Relaxed structures: Fm-3m Ac(111) on R-3m PtCoO2(0001)

7 cells of Ac(111) on 13 of PtCoO2(0001), with [12-3] along [52-70]; the film is strained by −4.1% and −4.1% in the plane and +3.7% along its normal. The learned potential PET-MAD placed the film on the substrate, for up to three pairs of terminations. DFT then relaxed up to 6 Å on each side of the interface, with the rest of the substrate held and the rest of the film rigid, and the same atoms of each slab alone.

The interface (Ac28Co26O52Pt26), relaxed in r2SCAN+rVV10:
132
Lattice="-2.8154 9.7527 0 -7.0384 -7.3145 0 0 0 35.84" pbc="T T F"
O -7.036 -4.064 6.895
O -4.221 -4.064 6.895
O -8.444 -1.626 6.895
O -5.628 -1.626 6.895
O -2.813 -1.626 6.895
O -7.036 0.813 6.895
O -4.221 0.813 6.895
O -1.405 0.813 6.895
O -8.444 3.251 6.895
O -5.628 3.251 6.895
O -2.813 3.251 6.895
O -4.221 5.689 6.895
O -2.813 8.127 6.895
Co -7.037 -5.69 7.765
Co -5.629 -3.252 7.765
Co -7.037 -0.814 7.765
Co -4.221 -0.814 7.765
Co -1.406 -0.814 7.765
Co -8.444 1.625 7.765
Co -5.629 1.625 7.765
Co -2.814 1.625 7.765
Co -7.037 4.063 7.765
Co -4.221 4.063 7.765
Co -1.406 4.063 7.765
Co -5.629 6.501 7.765
Co -2.814 6.501 7.765
O -5.629 -4.878 8.762
O -7.037 -2.44 8.762
O -4.221 -2.44 8.762
O -8.444 -0.002 8.762
O -5.629 -0.002 8.762
O -2.814 -0.002 8.762
O -9.852 2.436 8.762
O -7.037 2.436 8.762
O -4.221 2.436 8.762
O -1.406 2.436 8.762
O -5.629 4.874 8.762
O -2.814 4.874 8.762
O -4.221 7.312 8.762
Pt -5.631 -4.878 10.732
Pt -7.039 -2.44 10.732
Pt -4.223 -2.44 10.732
Pt -8.447 -0.001 10.732
Pt -5.631 -0.001 10.732
Pt -2.816 -0.001 10.732
Pt 0 -0.001 10.732
Pt -7.039 2.437 10.732
Pt -4.223 2.437 10.732
Pt -1.408 2.437 10.732
Pt -5.631 4.875 10.732
Pt -2.816 4.875 10.732
Pt -4.223 7.313 10.732
O -5.623 -4.87 12.728
O -7.04 -2.425 12.742
O -4.239 -2.445 12.739
O -8.435 -0.011 12.736
O -5.633 -0.008 12.742
O -2.832 -0.005 12.72
O -9.845 2.43 12.712
O -7.02 2.43 12.734
O -4.226 2.444 12.737
O -1.413 2.458 12.721
O -5.63 4.872 12.743
O -2.817 4.885 12.742
O -4.231 7.297 12.727
Co -7.037 -4.055 13.695
Co -4.223 -4.068 13.72
Co -8.446 -1.625 13.729
Co -5.636 -1.625 13.73
Co -2.826 -1.633 13.692
Co -7.033 0.806 13.719
Co -4.23 0.815 13.707
Co -1.412 0.818 13.657
Co -8.434 3.247 13.682
Co -5.626 3.249 13.728
Co -2.818 3.26 13.712
Co -4.226 5.685 13.727
Co -2.814 8.114 13.682
O -7.039 -5.691 14.581
O -1.408 -0.814 14.577
O -8.449 1.619 14.627
O -2.811 1.63 14.624
O -5.633 -3.256 14.673
O -7.041 -0.811 14.698
O -4.223 -0.808 14.664
O -5.629 1.622 14.678
O -7.04 4.054 14.669
O -4.218 4.063 14.699
O -1.401 4.063 14.67
O -5.636 6.504 14.674
O -2.823 6.505 14.673
Pt -6.992 -5.788 16.74
Pt -1.456 -0.718 16.726
Pt -8.595 1.586 16.832
Pt -2.655 1.663 16.826
Pt -5.577 -3.359 16.916
Pt -4.146 -0.662 16.907
Pt -7.111 3.933 16.912
Pt -1.28 3.999 16.923
Pt -5.686 6.627 16.906
Pt -2.935 6.562 16.933
Pt -7.091 -0.791 16.992
Pt -5.627 1.634 16.957
Pt -4.143 4.036 16.974
Ac -5.326 -1.704 19.182
Ac -5.841 4.969 19.169
Ac -6.948 -5.044 19.269
Ac -1.403 -1.431 19.261
Ac -7.438 1.498 19.262
Ac -3.775 1.783 19.268
Ac -2.07 5.285 19.261
Ac -8.037 -3.65 22.79
Ac -4.242 -3.284 22.777
Ac -6.412 -0.162 22.779
Ac -2.62 0.223 22.817
Ac -8.661 2.946 22.822
Ac -4.861 3.344 22.789
Ac -3.241 6.841 22.776
Ac -6.038 -4.381 26.041
Ac -8.251 -1.246 26.041
Ac -4.43 -0.898 26.041
Ac -0.609 -0.549 26.041
Ac -6.642 2.237 26.041
Ac -2.821 2.585 26.041
Ac -5.033 5.72 26.041
Ac -6.257 -2.163 29.186
Ac -2.437 -1.815 29.186
Ac -8.47 0.971 29.186
Ac -4.649 1.32 29.186
Ac -0.828 1.668 29.186
Ac -6.861 4.454 29.186
Ac -3.04 4.803 29.186

The strained slab of Fm-3m Ac(111) alone (Ac28), relaxed in r2SCAN+rVV10:
28
Lattice="-2.8154 9.7527 0 -7.0384 -7.3145 0 0 0 23.04" pbc="T T F"
Ac -8.087 -1.313 6.644
Ac -4.266 -0.964 6.648
Ac -6.479 2.171 6.649
Ac -2.657 2.519 6.65
Ac -4.87 5.653 6.649
Ac -5.875 -4.447 6.654
Ac -3.26 9.136 6.655
Ac -7.88 -3.641 9.79
Ac -4.057 -3.292 9.789
Ac -6.271 -0.159 9.787
Ac -2.449 0.19 9.789
Ac -8.482 2.976 9.79
Ac -4.662 3.324 9.788
Ac -3.052 6.807 9.787
Ac -5.875 -4.49 13.106
Ac -8.087 -1.356 13.106
Ac -4.266 -1.007 13.106
Ac -6.478 2.128 13.106
Ac -2.658 2.476 13.106
Ac -4.87 5.611 13.106
Ac -3.261 9.094 13.106
Ac -6.094 -2.273 16.252
Ac -2.273 -1.925 16.252
Ac -8.306 0.862 16.252
Ac -4.485 1.21 16.252
Ac -0.664 1.558 16.252
Ac -6.697 4.345 16.252
Ac -2.877 4.693 16.252

The interface (Ac28Co26O52Pt26), relaxed in r2SCAN+rVV10:
132
Lattice="-2.8154 9.7527 0 -7.0384 -7.3145 0 0 0 35.84" pbc="T T F"
Pt -7.034 -7.29 6.984
Pt -5.627 -4.852 6.984
Pt -7.034 -2.414 6.984
Pt -4.219 -2.414 6.984
Pt -8.442 0.025 6.984
Pt -5.627 0.025 6.984
Pt -2.811 0.025 6.984
Pt -7.034 2.463 6.984
Pt -4.219 2.463 6.984
Pt -1.404 2.463 6.984
Pt -5.627 4.901 6.984
Pt -2.811 4.901 6.984
Pt -4.219 7.339 6.984
O -7.036 -7.312 9.091
O -5.629 -4.874 9.091
O -7.036 -2.435 9.091
O -4.221 -2.435 9.091
O -8.444 0.003 9.091
O -5.629 0.003 9.091
O -2.813 0.003 9.091
O -7.036 2.441 9.091
O -4.221 2.441 9.091
O -1.406 2.441 9.091
O -5.629 4.879 9.091
O -2.813 4.879 9.091
O -4.221 7.317 9.091
Co -7.037 -4.061 10.026
Co -4.222 -4.061 10.026
Co -8.445 -1.623 10.026
Co -5.629 -1.623 10.026
Co -2.814 -1.623 10.026
Co -7.037 0.815 10.026
Co -4.222 0.815 10.026
Co -1.406 0.815 10.026
Co -8.445 3.253 10.026
Co -5.629 3.253 10.026
Co -2.814 3.253 10.026
Co -4.222 5.691 10.026
Co -2.814 8.129 10.026
O -7.037 -5.687 10.988
O -5.629 -3.249 10.988
O -7.037 -0.811 10.988
O -4.221 -0.811 10.988
O -1.406 -0.811 10.988
O -8.444 1.627 10.988
O -5.629 1.627 10.988
O -2.814 1.627 10.988
O -7.037 4.066 10.988
O -4.221 4.066 10.988
O -1.406 4.066 10.988
O -5.629 6.504 10.988
O -2.814 6.504 10.988
Pt -7.034 -5.678 12.98
Pt -5.635 -3.248 12.974
Pt -7.035 -0.803 12.979
Pt -4.225 -0.798 12.963
Pt -1.395 -0.799 12.964
Pt -8.434 1.635 12.984
Pt -5.629 1.642 12.983
Pt -2.814 1.647 12.973
Pt -7.038 4.069 12.985
Pt -4.218 4.074 12.98
Pt -1.404 4.074 12.98
Pt -5.627 6.504 12.965
Pt -2.8 6.509 12.974
O -4.235 -0.802 14.942
O -1.391 -0.806 14.944
O -5.633 6.485 14.945
O -7.039 -5.684 14.986
O -5.652 -3.266 14.969
O -7.042 -0.817 14.983
O -8.429 1.622 14.993
O -5.635 1.642 14.992
O -2.817 1.653 14.968
O -7.05 4.053 14.995
O -4.219 4.065 14.985
O -1.408 4.064 14.986
O -2.792 6.491 14.968
Co -7.043 -2.442 15.932
Co -4.228 -2.436 15.881
Co -8.439 -0.012 15.947
Co -5.629 0.003 15.924
Co -2.812 0.005 15.879
Co -9.851 2.436 15.928
Co -1.411 2.446 15.933
Co -4.216 2.45 15.948
Co -5.632 4.878 15.93
Co -2.808 4.877 15.933
Co -4.22 7.311 15.881
Co -5.643 -4.874 15.951
Co -7.037 2.439 15.974
O -2.816 -1.624 16.836
O -4.218 -4.02 16.919
O -5.598 -1.62 16.909
O -4.191 0.787 16.908
O -1.422 0.782 16.913
O -4.242 5.719 16.916
O -2.854 8.113 16.914
O -7.041 -4.056 17.026
O -8.448 -1.629 17.028
O -7.026 0.809 17.032
O -8.452 3.243 17.038
O -5.631 3.258 17.037
O -2.809 3.25 17.022
Ac -6.651 -2.057 18.985
Ac -8.769 1.2 18.953
Ac -5.086 1.491 18.97
Ac -1.189 1.91 18.984
Ac -7.171 4.534 18.952
Ac -3.327 4.953 18.975
Ac -2.776 -1.639 19.14
Ac -5.155 3.678 22.341
Ac -6.164 -6.375 22.356
Ac -4.558 -2.919 22.385
Ac -6.786 0.203 22.359
Ac -2.95 0.58 22.38
Ac -1.346 4.056 22.377
Ac -3.547 7.187 22.353
Ac -6.403 -3.97 25.656
Ac -8.614 -0.835 25.656
Ac -4.794 -0.487 25.656
Ac -0.973 -0.139 25.656
Ac -7.006 2.648 25.656
Ac -3.185 2.996 25.656
Ac -5.397 6.131 25.656
Ac -6.622 -1.753 28.802
Ac -2.801 -1.404 28.802
Ac -8.834 1.382 28.802
Ac -5.013 1.73 28.802
Ac -1.192 2.079 28.802
Ac -7.225 4.865 28.802
Ac -3.404 5.213 28.802
